Relaxed structures: P63/mmc MnSb(10-10) on P63/m Nb3Se4(10-10)

3 cells of MnSb(10-10) on 2 of Nb3Se4(10-10), with [1-21-3] along [0001]; the film is strained by +0.1% and −2.2% in the plane and +1.1% along its normal. The learned potential PET-MAD placed the film on the substrate, for up to three pairs of terminations. DFT then relaxed up to 6 Å on each side of the interface, with the rest of the substrate held and the rest of the film rigid, and the same atoms of each slab alone.

The interface (24 Mn, 24 Nb, 24 Sb and 32 Se atoms), relaxed in r2SCAN+rVV10:
104
Lattice="6.9392 0 0 0 10.063 0 0 0 44.8" pbc="T T F"
Se 0.869 1.86 6.96
Se 4.339 1.86 6.96
Se 2.605 4.972 7.283
Se 6.075 4.972 7.283
Se 2.605 8.7 7.482
Se 6.074 8.7 7.482
Nb 0.871 6.86 8.037
Nb 4.34 6.86 8.037
Nb 2.603 1.245 8.75
Nb 6.073 1.245 8.75
Nb 0.866 3.576 8.889
Nb 4.336 3.576 8.889
Nb 2.603 7.922 10.006
Nb 6.073 7.922 10.006
Se 0.869 9.981 10.332
Se 4.339 9.981 10.332
Se 0.869 6.017 10.419
Se 4.338 6.017 10.419
Se 2.602 2.945 10.706
Se 6.071 2.945 10.706
Nb 2.602 0.666 12.308
Nb 6.072 0.666 12.308
Se 2.602 8.146 12.712
Se 6.072 8.146 12.712
Se 0.867 1.917 13.758
Se 4.337 1.917 13.758
Nb 0.867 9.397 14.163
Nb 4.337 9.397 14.163
Se 0.867 7.041 15.671
Se 4.337 7.041 15.671
Se 2.602 0 16.14
Se 6.072 0 16.14
Se 2.602 3.927 16.194
Se 6.072 3.927 16.194
Nb 0.867 2.046 16.552
Nb 4.337 2.046 16.552
Nb 2.602 6.411 17.479
Nb 6.072 6.411 17.479
Nb 0.866 8.691 17.696
Nb 4.338 8.691 17.686
Nb 2.611 2.991 18.641
Nb 6.062 2.994 18.624
Se 0.864 1.113 18.992
Se 4.335 1.101 18.983
Se 0.872 5.028 19.048
Se 4.328 5.032 19.029
Se 2.611 8.05 19.5
Se 6.066 8.049 19.497
Nb 2.639 5.694 20.988
Nb 6.048 5.681 21
Se 5.993 3.134 21.403
Se 2.617 3.108 21.541
Se 0.842 6.975 22.338
Se 4.361 6.93 22.44
Nb 0.838 4.389 22.829
Nb 4.325 4.432 22.974
Sb 6.457 2.538 24.522
Sb 4.243 9.363 24.474
Sb 2.19 5.66 24.84
Mn 4.526 6.745 25.487
Mn 6.546 10.006 25.739
Mn 1.89 3.184 25.805
Mn 6.65 4.923 25.816
Mn 2.133 8.302 25.775
Mn 4.319 1.682 25.854
Sb 2.002 0.724 26.909
Sb 4.277 4.196 26.935
Sb 6.717 7.485 26.878
Sb 3.26 7.438 28.127
Sb 5.48 0.781 28.167
Sb 0.851 4.113 28.186
Mn 0.864 1.598 29.336
Mn 0.897 6.644 29.323
Mn 5.526 8.318 29.308
Mn 3.179 9.967 29.321
Mn 5.489 3.279 29.351
Mn 3.176 4.957 29.354
Sb 3.188 2.438 30.522
Sb 5.501 5.792 30.522
Sb 0.875 9.147 30.522
Sb 6.658 2.438 31.726
Sb 2.032 5.792 31.726
Sb 4.345 9.147 31.726
Mn 4.345 1.599 32.93
Mn 2.032 3.277 32.93
Mn 6.658 4.954 32.93
Mn 4.345 6.631 32.93
Mn 2.032 8.308 32.93
Mn 6.658 9.985 32.93
Sb 2.032 0.761 34.135
Sb 4.345 4.115 34.135
Sb 6.658 7.47 34.135
Sb 5.501 0.761 35.339
Sb 0.875 4.115 35.339
Sb 3.188 7.47 35.339
Mn 0.875 1.599 36.543
Mn 5.501 3.277 36.543
Mn 3.188 4.954 36.543
Mn 0.875 6.631 36.543
Mn 5.501 8.308 36.543
Mn 3.188 9.985 36.543
Sb 3.188 2.438 37.747
Sb 5.501 5.792 37.747
Sb 0.875 9.147 37.747

The strained slab of P63/mmc MnSb(10-10) alone (24 Mn and 24 Sb atoms), relaxed in r2SCAN+rVV10:
48
Lattice="6.9392 0 0 0 10.063 0 0 0 26.88" pbc="T T F"
Sb 6.778 2.635 6.876
Sb 2.152 5.989 6.876
Sb 4.465 9.343 6.876
Mn 6.731 0.151 8.121
Mn 4.512 1.765 8.12
Mn 2.104 3.505 8.121
Mn 6.825 5.119 8.12
Mn 4.418 6.859 8.121
Mn 2.199 8.473 8.12
Sb 2.152 0.958 9.22
Sb 4.465 4.312 9.22
Sb 6.778 7.666 9.22
Sb 5.621 0.958 10.525
Sb 0.995 4.312 10.525
Sb 3.308 7.667 10.525
Mn 3.301 0.122 11.65
Mn 1.002 1.794 11.649
Mn 5.614 3.476 11.65
Mn 3.315 5.148 11.649
Mn 0.988 6.83 11.65
Mn 5.628 8.503 11.649
Sb 3.308 2.635 12.838
Sb 5.621 5.989 12.838
Sb 0.995 9.344 12.838
Sb 6.778 2.635 14.042
Sb 2.152 5.989 14.042
Sb 4.465 9.344 14.042
Mn 6.778 0.119 15.246
Mn 4.465 1.796 15.246
Mn 2.152 3.474 15.246
Mn 6.778 5.151 15.246
Mn 4.465 6.828 15.246
Mn 2.152 8.505 15.246
Sb 2.152 0.958 16.451
Sb 4.465 4.312 16.451
Sb 6.778 7.667 16.451
Sb 5.621 0.958 17.655
Sb 0.995 4.312 17.655
Sb 3.308 7.667 17.655
Mn 3.308 0.119 18.859
Mn 0.995 1.796 18.859
Mn 5.621 3.474 18.859
Mn 3.308 5.151 18.859
Mn 0.995 6.828 18.859
Mn 5.621 8.505 18.859
Sb 3.308 2.635 20.064
Sb 5.621 5.989 20.064
Sb 0.995 9.344 20.064

The interface (24 Mn, 24 Nb, 24 Sb and 32 Se atoms), relaxed in r2SCAN+rVV10:
104
Lattice="6.9392 0 0 0 10.063 0 0 0 44.8" pbc="T T F"
Nb 2.604 5.599 6.703
Nb 6.074 5.599 6.703
Se 2.607 3.124 6.855
Se 6.077 3.124 6.855
Se 0.867 7.002 7.983
Se 4.336 7.002 7.983
Nb 0.873 4.362 8.39
Nb 4.343 4.362 8.39
Se 0.868 2.028 9.906
Se 4.338 2.028 9.906
Se 2.605 5.046 10.383
Se 6.074 5.046 10.383
Se 2.602 8.973 10.45
Se 6.072 8.973 10.45
Nb 0.867 7.095 10.804
Nb 4.336 7.095 10.804
Nb 2.604 1.397 11.714
Nb 6.073 1.397 11.714
Nb 0.867 3.652 11.942
Nb 4.337 3.652 11.942
Nb 2.602 8.017 12.87
Nb 6.072 8.017 12.87
Se 0.867 6.136 13.228
Se 4.337 6.136 13.228
Se 0.867 0 13.282
Se 4.337 0 13.282
Se 2.602 3.022 13.751
Se 6.072 3.022 13.751
Nb 2.602 0.666 15.259
Nb 6.072 0.666 15.259
Se 2.602 8.146 15.664
Se 6.072 8.146 15.664
Se 0.867 1.917 16.709
Se 4.337 1.917 16.709
Nb 0.867 9.397 17.114
Nb 4.337 9.397 17.114
Se 0.868 7.091 18.703
Se 4.313 7.105 18.73
Se 6.063 4.012 19.023
Se 2.599 0.092 19.07
Se 6.058 0.069 19.08
Se 2.589 4.025 19.105
Nb 0.861 2.134 19.451
Nb 4.322 2.138 19.466
Nb 2.571 6.401 20.544
Nb 6.079 6.361 20.492
Nb 0.898 8.829 20.605
Nb 4.279 8.836 20.639
Nb 6.084 3.168 21.438
Nb 2.573 3.164 21.546
Se 0.844 1.276 21.926
Se 4.346 1.311 21.976
Se 4.352 5.082 22.118
Se 0.821 5.096 22.197
Se 6.062 8.122 22.33
Se 2.581 8.149 22.44
Sb 2.386 3.115 24.728
Sb 4.62 6.491 24.966
Sb 6.924 9.905 24.974
Mn 2.305 0.678 26.119
Mn 0.11 2.35 26.095
Mn 4.578 3.989 26.131
Mn 2.321 5.581 26.081
Mn 6.898 7.386 26.144
Mn 4.672 8.999 26.171
Sb 4.682 1.477 27.225
Sb 6.91 4.848 27.243
Sb 2.322 8.165 27.217
Sb 1.165 1.474 28.516
Sb 3.454 4.838 28.519
Sb 5.782 8.18 28.549
Mn 5.783 0.642 29.675
Mn 3.477 2.317 29.656
Mn 1.147 3.989 29.664
Mn 5.778 5.661 29.676
Mn 3.458 7.346 29.673
Mn 1.165 9.022 29.661
Sb 5.778 3.154 30.855
Sb 1.151 6.508 30.855
Sb 3.465 9.863 30.855
Sb 2.308 3.154 32.059
Sb 4.621 6.508 32.059
Sb 6.934 9.863 32.059
Mn 2.308 0.638 33.263
Mn 6.934 2.315 33.263
Mn 4.621 3.992 33.263
Mn 2.308 5.67 33.263
Mn 6.934 7.347 33.263
Mn 4.621 9.024 33.263
Sb 4.621 1.477 34.467
Sb 6.934 4.831 34.467
Sb 2.308 8.185 34.467
Sb 1.151 1.477 35.672
Sb 3.465 4.831 35.672
Sb 5.778 8.185 35.672
Mn 5.778 0.638 36.876
Mn 3.465 2.315 36.876
Mn 1.151 3.992 36.876
Mn 5.778 5.67 36.876
Mn 3.465 7.347 36.876
Mn 1.151 9.024 36.876
Sb 5.778 3.154 38.08
Sb 1.151 6.508 38.08
Sb 3.465 9.863 38.08
